Relaxed structures: Fm-3m Al(111) on P6/mmm TaB2(0001)

16 cells of Al(111) on 13 of TaB2(0001), with [1-10] along [7-5-20]; the film is strained by −1.2% and −1.2% in the plane and +1.1% along its normal. The learned potential PET-MAD placed the film on the substrate, for up to three pairs of terminations. DFT then relaxed up to 6 Å on each side of the interface, with the rest of the substrate held and the rest of the film rigid, and the same atoms of each slab alone.

The interface (Al96B104Ta52), relaxed in r2SCAN+rVV10:
252
Lattice="-3.082 10.6763 0 -7.7049 -8.0072 0 0 0 38.4" pbc="T T F"
B -7.703 -6.23 6.569
B -7.704 -4.451 6.568
B -4.622 -4.451 6.568
B -6.162 -3.561 6.569
B -9.245 -1.782 6.568
B -6.163 -1.782 6.568
B -3.081 -1.782 6.568
B -7.703 -0.891 6.569
B -4.621 -0.891 6.569
B -1.539 -0.891 6.569
B -7.704 0.887 6.568
B -4.622 0.887 6.568
B -1.54 0.887 6.568
B -9.244 1.778 6.569
B -6.162 1.777 6.569
B -3.08 1.777 6.569
B -9.245 3.556 6.568
B -6.163 3.556 6.568
B -3.081 3.556 6.568
B -7.703 4.447 6.569
B -4.621 4.447 6.569
B -1.539 4.447 6.569
B -4.622 6.225 6.568
B -6.162 7.116 6.569
B -3.08 7.116 6.569
B -3.081 8.894 6.568
Ta -6.164 -5.34 8.197
Ta -7.705 -2.671 8.197
Ta -4.623 -2.671 8.197
Ta -9.246 -0.002 8.197
Ta -6.164 -0.002 8.197
Ta -3.082 -0.002 8.197
Ta -7.705 2.667 8.197
Ta -4.623 2.667 8.197
Ta -1.541 2.667 8.197
Ta -6.164 5.336 8.197
Ta -3.082 5.336 8.197
Ta -4.623 8.005 8.197
Ta -3.082 10.674 8.197
B -7.705 -6.228 9.833
B -7.706 -4.449 9.833
B -4.624 -4.449 9.833
B -6.164 -3.559 9.833
B -9.247 -1.779 9.833
B -6.165 -1.78 9.833
B -3.083 -1.779 9.833
B -7.705 -0.89 9.833
B -4.623 -0.89 9.833
B -1.541 -0.89 9.833
B -7.706 0.89 9.833
B -4.624 0.89 9.833
B -1.542 0.89 9.833
B -9.246 1.779 9.833
B -6.164 1.779 9.833
B -3.082 1.779 9.833
B -9.247 3.559 9.833
B -6.165 3.559 9.833
B -3.083 3.559 9.833
B -7.705 4.448 9.833
B -4.623 4.448 9.833
B -1.541 4.448 9.833
B -4.624 6.228 9.833
B -6.164 7.117 9.833
B -3.082 7.117 9.833
B -3.083 8.897 9.833
Ta -6.164 -5.338 11.475
Ta -7.705 -2.669 11.475
Ta -4.623 -2.669 11.475
Ta -9.246 0 11.475
Ta -6.164 0 11.475
Ta -3.082 0 11.475
Ta 0 0 11.475
Ta -7.705 2.669 11.475
Ta -4.623 2.669 11.475
Ta -1.541 2.669 11.475
Ta -6.164 5.338 11.475
Ta -3.082 5.338 11.475
Ta -4.623 8.007 11.475
B -7.705 -6.228 13.13
B -7.705 -4.448 13.13
B -4.623 -4.448 13.13
B -6.164 -3.559 13.13
B -9.246 -1.779 13.13
B -6.164 -1.779 13.13
B -3.082 -1.779 13.13
B -7.705 -0.89 13.13
B -4.623 -0.89 13.13
B -1.541 -0.89 13.13
B -7.705 0.89 13.13
B -4.623 0.89 13.13
B -1.541 0.89 13.13
B -9.246 1.779 13.13
B -6.164 1.779 13.13
B -3.082 1.779 13.13
B -9.246 3.559 13.13
B -6.164 3.559 13.13
B -3.082 3.559 13.13
B -7.705 4.448 13.13
B -4.623 4.448 13.13
B -1.541 4.448 13.13
B -4.623 6.228 13.13
B -6.164 7.117 13.13
B -3.082 7.117 13.13
B -3.082 8.897 13.13
Ta -6.162 -5.338 14.761
Ta -7.7 -2.665 14.775
Ta -4.622 -2.663 14.768
Ta -9.245 -0.004 14.775
Ta -6.17 0.003 14.776
Ta -3.086 0.002 14.766
Ta -7.712 2.666 14.764
Ta -4.625 2.672 14.761
Ta -1.538 2.67 14.765
Ta -6.163 5.339 14.758
Ta -3.075 5.335 14.767
Ta -4.623 8.004 14.763
Ta -3.083 10.673 14.766
B -7.698 -6.226 16.444
B -7.688 -4.446 16.441
B -4.618 -4.436 16.444
B -6.148 -3.551 16.44
B -3.074 -1.769 16.433
B -1.545 -0.899 16.448
B -4.631 0.904 16.439
B -1.541 0.89 16.413
B -6.179 1.79 16.44
B -3.087 1.784 16.446
B -3.076 3.549 16.429
B -9.258 3.561 16.43
B -6.176 3.557 16.442
B -4.623 4.442 16.419
B -7.71 4.451 16.417
B -4.614 6.22 16.444
B -6.159 7.12 16.421
B -3.084 7.1 16.445
B -3.09 8.883 16.442
B -9.236 -1.793 16.469
B -6.156 -1.762 16.47
B -7.705 -0.889 16.481
B -4.627 -0.872 16.457
B -7.724 0.89 16.468
B -9.26 1.766 16.456
B -1.522 4.444 16.456
Ta -6.132 -5.327 18.022
Ta -7.631 -2.695 18.038
Ta -4.566 -2.634 18.008
Ta -9.303 -0.047 18.038
Ta -3.078 0.034 18.001
Ta -0.033 -0.011 17.999
Ta -6.179 0.079 18.036
Ta -1.514 2.648 17.998
Ta -7.766 2.703 18.005
Ta -4.649 2.69 18.025
Ta -6.163 5.336 17.973
Ta -3.078 5.268 18.007
Ta -4.628 7.973 18.032
Al -7.559 -5.05 20.302
Al -5.622 -3.346 20.329
Al -3.48 -1.32 20.304
Al -1.533 0.893 20.255
Al -4.166 1.305 20.296
Al -6.62 2.119 20.321
Al -9.442 2.962 20.311
Al -2.461 3.69 20.307
Al -4.96 4.328 20.264
Al -7.635 4.792 20.264
Al -3.147 6.546 20.326
Al -5.893 6.87 20.268
Al -3.661 9.078 20.303
Al -6.146 -0.72 20.544
Al -8.308 -2.323 20.559
Al -8.63 0.355 20.554
Al -6.16 -6.244 22.641
Al -4.252 -4.246 22.639
Al -2.318 -2.196 22.645
Al -3.818 3.122 22.646
Al -6.506 3.775 22.638
Al -4.621 5.823 22.634
Al -6.946 -3.579 22.703
Al -4.98 -1.58 22.731
Al -0.385 -0.198 22.695
Al -3.051 0.464 22.695
Al -5.73 1.106 22.7
Al -8.448 1.816 22.732
Al -1.142 2.44 22.693
Al -1.947 5.123 22.734
Al -2.698 7.833 22.699
Al -7.691 -0.883 22.779
Al -7.685 -6.646 25.018
Al -5.758 -4.644 25.018
Al -8.455 -3.977 25.018
Al -3.832 -2.642 25.018
Al -6.529 -1.975 25.018
Al -9.226 -1.308 25.018
Al -1.906 -0.64 25.018
Al -4.603 0.027 25.018
Al -7.299 0.694 25.018
Al -9.996 1.361 25.018
Al -2.676 2.029 25.018
Al -5.373 2.696 25.018
Al -8.07 3.363 25.018
Al -3.447 4.698 25.018
Al -6.144 5.365 25.018
Al -4.217 7.367 25.018
Al -7.299 -5.089 27.341
Al -5.373 -3.087 27.341
Al -8.07 -2.42 27.341
Al -3.447 -1.085 27.341
Al -6.144 -0.418 27.341
Al -8.84 0.249 27.341
Al -1.521 0.916 27.341
Al -4.217 1.584 27.341
Al -6.914 2.251 27.341
Al -9.611 2.918 27.341
Al -2.291 3.586 27.341
Al -4.988 4.253 27.341
Al -7.685 4.92 27.341
Al -3.062 6.255 27.341
Al -5.758 6.922 27.341
Al -3.832 8.924 27.341
Al -6.142 -6.204 29.657
Al -4.216 -4.202 29.657
Al -6.913 -3.535 29.657
Al -2.29 -2.201 29.657
Al -4.986 -1.533 29.657
Al -7.683 -0.866 29.657
Al -0.363 -0.199 29.657
Al -3.06 0.468 29.657
Al -5.757 1.136 29.657
Al -8.454 1.803 29.657
Al -1.134 2.47 29.657
Al -3.831 3.138 29.657
Al -6.527 3.805 29.657
Al -1.904 5.139 29.657
Al -4.601 5.806 29.657
Al -2.675 7.808 29.657
Al -7.688 -6.652 31.991
Al -5.762 -4.65 31.991
Al -8.459 -3.983 31.991
Al -3.836 -2.648 31.991
Al -6.533 -1.981 31.991
Al -9.229 -1.314 31.991
Al -1.91 -0.646 31.991
Al -4.606 0.021 31.991
Al -7.303 0.688 31.991
Al -10 1.355 31.991
Al -2.68 2.023 31.991
Al -5.377 2.69 31.991
Al -8.074 3.357 31.991
Al -3.451 4.692 31.991
Al -6.147 5.359 31.991
Al -4.221 7.361 31.991

The strained slab of Fm-3m Al(111) alone (Al96), relaxed in r2SCAN+rVV10:
96
Lattice="-3.082 10.6763 0 -7.7049 -8.0072 0 0 0 25.6" pbc="T T F"
Al -7.313 -5.108 6.988
Al -5.387 -3.106 6.988
Al -8.084 -2.439 6.988
Al -3.461 -1.104 6.988
Al -6.157 -0.437 6.988
Al -8.854 0.23 6.988
Al -1.534 0.898 6.988
Al -4.231 1.565 6.988
Al -6.928 2.232 6.988
Al -9.625 2.899 6.988
Al -2.305 3.567 6.988
Al -5.002 4.234 6.988
Al -7.698 4.901 6.988
Al -3.075 6.236 6.988
Al -5.772 6.903 6.988
Al -3.846 8.905 6.988
Al -6.16 -6.218 9.323
Al -4.233 -4.217 9.323
Al -6.93 -3.549 9.323
Al -2.307 -2.215 9.323
Al -5.004 -1.548 9.323
Al -7.701 -0.88 9.323
Al -0.381 -0.213 9.323
Al -3.078 0.454 9.323
Al -5.774 1.122 9.323
Al -8.471 1.789 9.323
Al -1.151 2.456 9.323
Al -3.848 3.123 9.323
Al -6.545 3.791 9.323
Al -1.922 5.125 9.323
Al -4.619 5.792 9.323
Al -2.692 7.794 9.323
Al -7.706 -6.662 11.639
Al -5.779 -4.66 11.639
Al -8.476 -3.993 11.639
Al -3.853 -2.658 11.639
Al -6.55 -1.991 11.639
Al -9.247 -1.324 11.639
Al -1.927 -0.656 11.639
Al -4.624 0.011 11.639
Al -7.32 0.678 11.639
Al -10.017 1.345 11.639
Al -2.697 2.013 11.639
Al -5.394 2.68 11.639
Al -8.091 3.347 11.639
Al -3.468 4.682 11.639
Al -6.165 5.349 11.639
Al -4.239 7.351 11.639
Al -7.32 -5.105 13.962
Al -5.394 -3.103 13.962
Al -8.091 -2.436 13.962
Al -3.468 -1.101 13.962
Al -6.165 -0.434 13.962
Al -8.861 0.233 13.962
Al -1.542 0.901 13.962
Al -4.239 1.568 13.962
Al -6.935 2.235 13.962
Al -9.632 2.902 13.962
Al -2.312 3.57 13.962
Al -5.009 4.237 13.962
Al -7.706 4.904 13.962
Al -3.083 6.239 13.962
Al -5.779 6.906 13.962
Al -3.853 8.908 13.962
Al -6.163 -6.22 16.277
Al -4.237 -4.218 16.277
Al -6.934 -3.551 16.277
Al -2.311 -2.217 16.277
Al -5.007 -1.549 16.277
Al -7.704 -0.882 16.277
Al -0.385 -0.215 16.277
Al -3.081 0.452 16.277
Al -5.778 1.12 16.277
Al -8.475 1.787 16.277
Al -1.155 2.454 16.277
Al -3.852 3.122 16.277
Al -6.548 3.789 16.277
Al -1.925 5.123 16.277
Al -4.622 5.791 16.277
Al -2.696 7.792 16.277
Al -7.71 -6.668 18.612
Al -5.783 -4.666 18.612
Al -8.48 -3.998 18.612
Al -3.857 -2.664 18.612
Al -6.554 -1.997 18.612
Al -9.251 -1.329 18.612
Al -1.931 -0.662 18.612
Al -4.628 0.005 18.612
Al -7.324 0.672 18.612
Al -10.021 1.34 18.612
Al -2.701 2.007 18.612
Al -5.398 2.674 18.612
Al -8.095 3.341 18.612
Al -3.472 4.676 18.612
Al -6.168 5.343 18.612
Al -4.242 7.345 18.612
